Relaxed surfaces of IrPt5 (P-3m1)

Miller indices refer to the conventional cell with roughly a = 2.8 Å, c = 13.7 Å. A slab's termination, or an adsorbate's site, needn't be the most stable one. Unless it was free, the lattice is the bulk crystal's, which may come from another functional.

A (0001) slab (IrPt5), relaxed in r2SCAN with the first 3 atoms held:
6
Lattice="2.7813 0 0 -1.3907 2.4087 0 0 0 25.5559" pbc="T T F"
Pt 0 1.606 5.891
Pt 1.391 0.803 8.2
Ir 0 0 10.382
Pt 0 1.606 12.561
Pt 1.391 0.803 14.832
Pt 0 0 17.154

A (0001) slab with H added as an adsorbate (HIr7Pt35), relaxed in r2SCAN with the first 21 atoms held:
43
Lattice="-1.3907 7.2261 0 -6.9533 2.4087 0 0 0 25.5559" pbc="T T F"
Pt -2.781 1.606 5.891
Pt -6.953 4.014 5.891
Pt -4.172 4.014 5.891
Pt -1.391 4.014 5.891
Pt -5.563 6.423 5.891
Pt -2.781 6.423 5.891
Pt -6.953 8.832 5.891
Pt -1.391 0.803 8.2
Pt -5.563 3.212 8.2
Pt -2.781 3.212 8.2
Pt -6.953 5.62 8.2
Pt -4.172 5.62 8.2
Pt -1.391 5.62 8.2
Pt -5.563 8.029 8.2
Ir 0 0 10.382
Ir -4.172 2.409 10.382
Ir -1.391 2.409 10.382
Ir -5.563 4.817 10.382
Ir -2.781 4.817 10.382
Ir -6.953 7.226 10.382
Ir -4.172 7.226 10.382
Pt -2.785 1.607 12.55
Pt -4.169 4.017 12.55
Pt -1.39 4.011 12.55
Pt -6.95 4.011 12.575
Pt -5.563 6.423 12.558
Pt -2.78 6.428 12.575
Pt -6.958 8.831 12.575
Pt -2.781 3.212 14.812
Pt -6.957 5.631 14.824
Pt -4.179 5.611 14.824
Pt -5.551 8.027 14.824
Pt -1.383 0.801 14.852
Pt -5.569 3.206 14.852
Pt -1.393 5.628 14.852
Pt -4.169 2.416 17.133
Pt -1.398 2.407 17.133
Pt -5.557 4.824 17.137
Pt -2.776 4.811 17.133
Pt -6.95 7.218 17.137
Pt -4.18 7.228 17.137
Pt 0 0 17.272
H 0 0 18.807

A (0001) slab with H added as an adsorbate (HIr7Pt35), relaxed in r2SCAN with the first 21 atoms held:
43
Lattice="-1.3907 7.2261 0 -6.9533 2.4087 0 0 0 25.5559" pbc="T T F"
Pt -2.781 1.606 5.891
Pt -6.953 4.014 5.891
Pt -4.172 4.014 5.891
Pt -1.391 4.014 5.891
Pt -5.563 6.423 5.891
Pt -2.781 6.423 5.891
Pt -6.953 8.832 5.891
Pt -1.391 0.803 8.2
Pt -5.563 3.212 8.2
Pt -2.781 3.212 8.2
Pt -6.953 5.62 8.2
Pt -4.172 5.62 8.2
Pt -1.391 5.62 8.2
Pt -5.563 8.029 8.2
Ir 0 0 10.382
Ir -4.172 2.409 10.382
Ir -1.391 2.409 10.382
Ir -5.563 4.817 10.382
Ir -2.781 4.817 10.382
Ir -6.953 7.226 10.382
Ir -4.172 7.226 10.382
Pt -2.781 1.606 12.563
Pt -6.956 4.016 12.554
Pt -4.172 4.012 12.554
Pt -1.388 4.014 12.556
Pt -5.56 6.424 12.554
Pt -2.783 6.421 12.556
Pt -6.954 8.834 12.556
Pt -1.392 0.804 14.834
Pt -5.558 3.21 14.821
Pt -2.781 3.209 14.834
Pt -6.957 5.616 14.821
Pt -4.174 5.625 14.821
Pt -1.391 5.62 14.813
Pt -5.561 8.03 14.834
Pt -5.563 4.817 17.132
Pt -2.78 4.837 17.132
Pt -6.971 7.218 17.132
Pt -8.328 9.624 17.132
Pt -4.21 2.432 17.18
Pt -1.351 2.43 17.18
Pt -4.173 7.181 17.18
H -2.781 1.606 17.998

A (0001) slab with H added as an adsorbate (HIr7Pt35), relaxed in r2SCAN with the first 21 atoms held:
43
Lattice="-1.3907 7.2261 0 -6.9533 2.4087 0 0 0 25.5559" pbc="T T F"
Pt -2.781 1.606 5.891
Pt -6.953 4.014 5.891
Pt -4.172 4.014 5.891
Pt -1.391 4.014 5.891
Pt -5.563 6.423 5.891
Pt -2.781 6.423 5.891
Pt -6.953 8.832 5.891
Pt -1.391 0.803 8.2
Pt -5.563 3.212 8.2
Pt -2.781 3.212 8.2
Pt -6.953 5.62 8.2
Pt -4.172 5.62 8.2
Pt -1.391 5.62 8.2
Pt -5.563 8.029 8.2
Ir 0 0 10.382
Ir -4.172 2.409 10.382
Ir -1.391 2.409 10.382
Ir -5.563 4.817 10.382
Ir -2.781 4.817 10.382
Ir -6.953 7.226 10.382
Ir -4.172 7.226 10.382
Pt -4.172 4.014 12.549
Pt -2.78 1.608 12.564
Pt -6.952 4.013 12.564
Pt -1.389 4.012 12.558
Pt -5.561 6.426 12.558
Pt -2.783 6.423 12.564
Pt -6.957 8.832 12.558
Pt -1.391 0.803 14.847
Pt -5.563 3.211 14.823
Pt -2.78 3.211 14.823
Pt -6.958 5.619 14.828
Pt -4.172 5.621 14.823
Pt -1.39 5.625 14.828
Pt -5.559 8.026 14.828
Pt -4.19 2.418 17.13
Pt -5.545 4.829 17.13
Pt -2.78 4.797 17.13
Pt -6.953 7.226 17.138
Pt -1.389 2.441 17.198
Pt -4.201 7.212 17.198
Pt -8.317 9.617 17.198
H -1.391 0.803 18.051

A (0001) slab with CO added as an adsorbate (CIr7OPt35), relaxed in r2SCAN with the first 21 atoms held:
44
Lattice="-1.3907 7.2261 0 -6.9533 2.4087 0 0 0 25.5559" pbc="T T F"
Pt -2.781 1.606 5.891
Pt -6.953 4.014 5.891
Pt -4.172 4.014 5.891
Pt -1.391 4.014 5.891
Pt -5.563 6.423 5.891
Pt -2.781 6.423 5.891
Pt -6.953 8.832 5.891
Pt -1.391 0.803 8.2
Pt -5.563 3.212 8.2
Pt -2.781 3.212 8.2
Pt -6.953 5.62 8.2
Pt -4.172 5.62 8.2
Pt -1.391 5.62 8.2
Pt -5.563 8.029 8.2
Ir 0 0 10.382
Ir -4.172 2.409 10.382
Ir -1.391 2.409 10.382
Ir -5.563 4.817 10.382
Ir -2.781 4.817 10.382
Ir -6.953 7.226 10.382
Ir -4.172 7.226 10.382
Pt -2.781 1.606 12.572
Pt -6.956 4.019 12.558
Pt -4.173 4.01 12.557
Pt -1.384 4.014 12.561
Pt -5.557 6.425 12.558
Pt -2.785 6.419 12.561
Pt -6.955 8.838 12.561
Pt -1.39 0.804 14.846
Pt -5.547 3.209 14.84
Pt -2.781 3.212 14.846
Pt -6.962 5.609 14.84
Pt -4.176 5.635 14.84
Pt -1.39 5.621 14.816
Pt -5.561 8.03 14.846
Pt -5.561 4.818 17.146
Pt -2.784 4.865 17.14
Pt -6.991 7.199 17.14
Pt -8.299 9.615 17.14
Pt -4.19 2.429 17.252
Pt -1.362 2.416 17.252
Pt -4.178 7.199 17.252
C -2.778 1.606 18.56
O -2.779 1.607 19.739

A (0001) slab with CO added as an adsorbate (CIr7OPt35), relaxed in r2SCAN with the first 21 atoms held:
44
Lattice="-1.3907 7.2261 0 -6.9533 2.4087 0 0 0 25.5559" pbc="T T F"
Pt -2.781 1.606 5.891
Pt -6.953 4.014 5.891
Pt -4.172 4.014 5.891
Pt -1.391 4.014 5.891
Pt -5.563 6.423 5.891
Pt -2.781 6.423 5.891
Pt -6.953 8.832 5.891
Pt -1.391 0.803 8.2
Pt -5.563 3.212 8.2
Pt -2.781 3.212 8.2
Pt -6.953 5.62 8.2
Pt -4.172 5.62 8.2
Pt -1.391 5.62 8.2
Pt -5.563 8.029 8.2
Ir 0 0 10.382
Ir -4.172 2.409 10.382
Ir -1.391 2.409 10.382
Ir -5.563 4.817 10.382
Ir -2.781 4.817 10.382
Ir -6.953 7.226 10.382
Ir -4.172 7.226 10.382
Pt -4.172 4.016 12.544
Pt -2.782 1.611 12.566
Pt -6.949 4.015 12.566
Pt -1.386 4.009 12.559
Pt -5.558 6.431 12.559
Pt -2.784 6.421 12.566
Pt -6.961 8.833 12.559
Pt -1.39 0.804 14.847
Pt -5.565 3.211 14.829
Pt -2.777 3.212 14.829
Pt -6.962 5.619 14.839
Pt -4.172 5.626 14.829
Pt -1.388 5.631 14.839
Pt -5.555 8.024 14.839
Pt -4.214 2.427 17.134
Pt -5.526 4.848 17.134
Pt -2.773 4.773 17.133
Pt -6.952 7.228 17.151
Pt -1.383 2.428 17.253
Pt -4.19 7.225 17.254
Pt -8.331 9.622 17.253
C -1.389 0.804 18.571
O -1.389 0.805 19.749

A (0001) slab with CO added as an adsorbate (CIr7OPt35), relaxed in r2SCAN with the first 21 atoms held:
44
Lattice="-1.3907 7.2261 0 -6.9533 2.4087 0 0 0 25.5559" pbc="T T F"
Pt -2.781 1.606 5.891
Pt -6.953 4.014 5.891
Pt -4.172 4.014 5.891
Pt -1.391 4.014 5.891
Pt -5.563 6.423 5.891
Pt -2.781 6.423 5.891
Pt -6.953 8.832 5.891
Pt -1.391 0.803 8.2
Pt -5.563 3.212 8.2
Pt -2.781 3.212 8.2
Pt -6.953 5.62 8.2
Pt -4.172 5.62 8.2
Pt -1.391 5.62 8.2
Pt -5.563 8.029 8.2
Ir 0 0 10.382
Ir -4.172 2.409 10.382
Ir -1.391 2.409 10.382
Ir -5.563 4.817 10.382
Ir -2.781 4.817 10.382
Ir -6.953 7.226 10.382
Ir -4.172 7.226 10.382
Pt -4.174 4.014 12.548
Pt -2.788 1.605 12.563
Pt -6.946 4.012 12.562
Pt -1.392 4.01 12.551
Pt -5.564 6.432 12.569
Pt -2.786 6.422 12.573
Pt -6.962 8.834 12.566
Pt -1.39 0.798 14.844
Pt -2.793 3.215 14.81
Pt -6.959 5.621 14.817
Pt -4.178 5.619 14.841
Pt -1.388 5.623 14.847
Pt -5.581 3.198 14.855
Pt -5.541 8.017 14.864
Pt -4.202 2.417 17.147
Pt -1.387 2.463 17.125
Pt -5.565 4.819 17.145
Pt -2.784 4.765 17.132
Pt -6.928 7.22 17.151
Pt -6.95 2.422 17.308
Pt -4.183 7.245 17.301
C -2.791 7.139 18.731
O -2.789 7.101 19.897

A (0001) slab with CO added as an adsorbate (CIr7OPt35), relaxed in r2SCAN with the first 21 atoms held:
44
Lattice="-1.3907 7.2261 0 -6.9533 2.4087 0 0 0 25.5559" pbc="T T F"
Pt -2.781 1.606 5.891
Pt -6.953 4.014 5.891
Pt -4.172 4.014 5.891
Pt -1.391 4.014 5.891
Pt -5.563 6.423 5.891
Pt -2.781 6.423 5.891
Pt -6.953 8.832 5.891
Pt -1.391 0.803 8.2
Pt -5.563 3.212 8.2
Pt -2.781 3.212 8.2
Pt -6.953 5.62 8.2
Pt -4.172 5.62 8.2
Pt -1.391 5.62 8.2
Pt -5.563 8.029 8.2
Ir 0 0 10.382
Ir -4.172 2.409 10.382
Ir -1.391 2.409 10.382
Ir -5.563 4.817 10.382
Ir -2.781 4.817 10.382
Ir -6.953 7.226 10.382
Ir -4.172 7.226 10.382
Pt -2.776 1.604 12.552
Pt -6.951 4.01 12.577
Pt -4.175 4.01 12.552
Pt -1.392 4.018 12.552
Pt -5.563 6.423 12.554
Pt -2.779 6.427 12.577
Pt -6.958 8.831 12.577
Pt -2.781 3.21 14.8
Pt -6.957 5.631 14.817
Pt -4.18 5.61 14.817
Pt -5.55 8.026 14.818
Pt -1.376 0.796 14.878
Pt -5.573 3.201 14.877
Pt -1.393 5.633 14.876
Pt -4.137 2.411 17.138
Pt -1.41 2.435 17.138
Pt -5.546 4.848 17.143
Pt -2.794 4.784 17.137
Pt -6.932 7.195 17.142
Pt -4.206 7.222 17.143
Pt -1.39 7.225 17.3
C -1.388 7.212 19.126
O -1.388 7.208 20.267
